Relaxed structures from a DFT study of cyclo[C(CH)CH(O)CHCCCH] adsorbed on Ru(10-11)

They can include metastable forms and reference structures, such as a clean host or a free molecule. Learned potentials proposed many of the starting structures, and made any amorphous part.

A slab (C7H4ORu56), relaxed in rev-vdW-DF2 with the first 28 atoms held:
68
Lattice="9.7555 0 0 -4.8777 9.4871 0 0 0 22.5" pbc="T T F"
Ru 3.493 0 6
Ru 8.371 1.355 6
Ru 3.493 2.711 6
Ru -1.385 4.066 6
Ru 3.493 5.421 6
Ru -1.385 6.777 6
Ru 3.493 8.132 6
Ru 0.866 0 6.343
Ru 5.743 1.355 6.343
Ru 0.866 2.711 6.343
Ru 5.744 4.066 6.343
Ru 0.866 5.421 6.343
Ru 5.744 6.777 6.343
Ru 0.866 8.132 6.343
Ru 7.241 0 8.058
Ru 2.363 1.355 8.058
Ru 7.241 2.711 8.058
Ru 2.363 4.066 8.058
Ru -2.515 5.421 8.058
Ru 2.363 6.777 8.058
Ru -2.515 8.132 8.058
Ru 4.614 0 8.401
Ru -0.264 1.355 8.401
Ru 4.614 2.711 8.401
Ru -0.264 4.066 8.401
Ru 4.614 5.421 8.401
Ru -0.264 6.777 8.401
Ru 4.614 8.132 8.401
Ru 1.206 2.732 10.101
Ru 1.208 5.415 10.1
Ru 1.22 0.011 10.158
Ru 6.121 1.354 10.16
Ru 6.129 4.076 10.158
Ru 6.118 6.791 10.152
Ru 1.224 8.133 10.155
Ru 8.348 0.014 10.495
Ru 3.476 1.37 10.485
Ru 8.356 2.703 10.473
Ru 3.484 4.074 10.478
Ru -1.401 5.435 10.486
Ru 3.488 6.777 10.495
Ru -1.397 8.141 10.471
Ru 0.172 1.37 12.143
Ru 5.003 2.677 12.134
Ru 0.201 4.066 12.121
Ru 4.998 5.461 12.138
Ru 0.175 6.783 12.137
Ru 5.025 8.156 12.138
Ru 0.134 9.472 12.129
Ru 2.352 8.157 12.426
Ru -2.526 9.478 12.422
Ru 7.257 1.339 12.499
Ru 2.354 2.679 12.539
Ru 7.315 4.08 12.53
Ru 2.35 5.456 12.536
Ru -2.463 6.819 12.532
C 3.829 3.326 13.827
C 3.797 4.757 13.826
O 7.379 2.704 14.138
C -2.304 5.501 14.126
C 4.955 2.587 14.322
C 4.956 5.49 14.268
C 6.233 4.77 14.391
H 4.818 1.566 14.69
H -1.403 5.363 14.735
H 4.894 6.512 14.652
C 6.219 3.289 14.819
H 6.362 3.142 15.909

A slab (C7H4ORu56), relaxed in rev-vdW-DF2 with the first 28 atoms held:
68
Lattice="9.7555 0 0 -4.8777 9.4871 0 0 0 22.5" pbc="T T F"
Ru 3.493 0 6
Ru 8.371 1.355 6
Ru 3.493 2.711 6
Ru -1.385 4.066 6
Ru 3.493 5.421 6
Ru -1.385 6.777 6
Ru 3.493 8.132 6
Ru 0.866 0 6.343
Ru 5.743 1.355 6.343
Ru 0.866 2.711 6.343
Ru 5.744 4.066 6.343
Ru 0.866 5.421 6.343
Ru 5.744 6.777 6.343
Ru 0.866 8.132 6.343
Ru 7.241 0 8.058
Ru 2.363 1.355 8.058
Ru 7.241 2.711 8.058
Ru 2.363 4.066 8.058
Ru -2.515 5.421 8.058
Ru 2.363 6.777 8.058
Ru -2.515 8.132 8.058
Ru 4.614 0 8.401
Ru -0.264 1.355 8.401
Ru 4.614 2.711 8.401
Ru -0.264 4.066 8.401
Ru 4.614 5.421 8.401
Ru -0.264 6.777 8.401
Ru 4.614 8.132 8.401
Ru 1.229 2.717 10.129
Ru 6.11 6.772 10.147
Ru 1.243 8.134 10.126
Ru 6.107 1.353 10.151
Ru 6.108 4.086 10.159
Ru 1.236 5.438 10.164
Ru -3.651 9.484 10.15
Ru 8.354 0.009 10.478
Ru 3.495 1.335 10.471
Ru -1.385 2.728 10.473
Ru 3.477 4.079 10.473
Ru -1.381 5.413 10.492
Ru 3.508 6.795 10.452
Ru -1.395 8.148 10.485
Ru 0.082 1.307 12.129
Ru 5.014 2.748 12.125
Ru 0.127 6.82 12.146
Ru 4.986 8.123 12.128
Ru 0.184 4.101 12.247
Ru 4.978 5.414 12.185
Ru 5.007 0.084 12.291
Ru 7.284 1.368 12.424
Ru 2.318 2.615 12.439
Ru 7.282 4.085 12.432
Ru -2.524 6.744 12.418
Ru 2.314 8.166 12.413
Ru -2.553 9.317 12.49
Ru 2.332 5.514 12.602
C 4.234 1.566 13.735
C 2.872 1.169 13.912
O 3.907 5.163 13.946
C 1.263 4.506 14.043
C 4.748 2.829 14.265
C 2.284 3.481 14.396
C 1.906 2.089 14.484
C 3.725 3.904 14.677
H 0.895 1.775 14.757
H 5.689 2.838 14.826
H 0.733 5.078 14.822
H 3.863 4.17 15.744
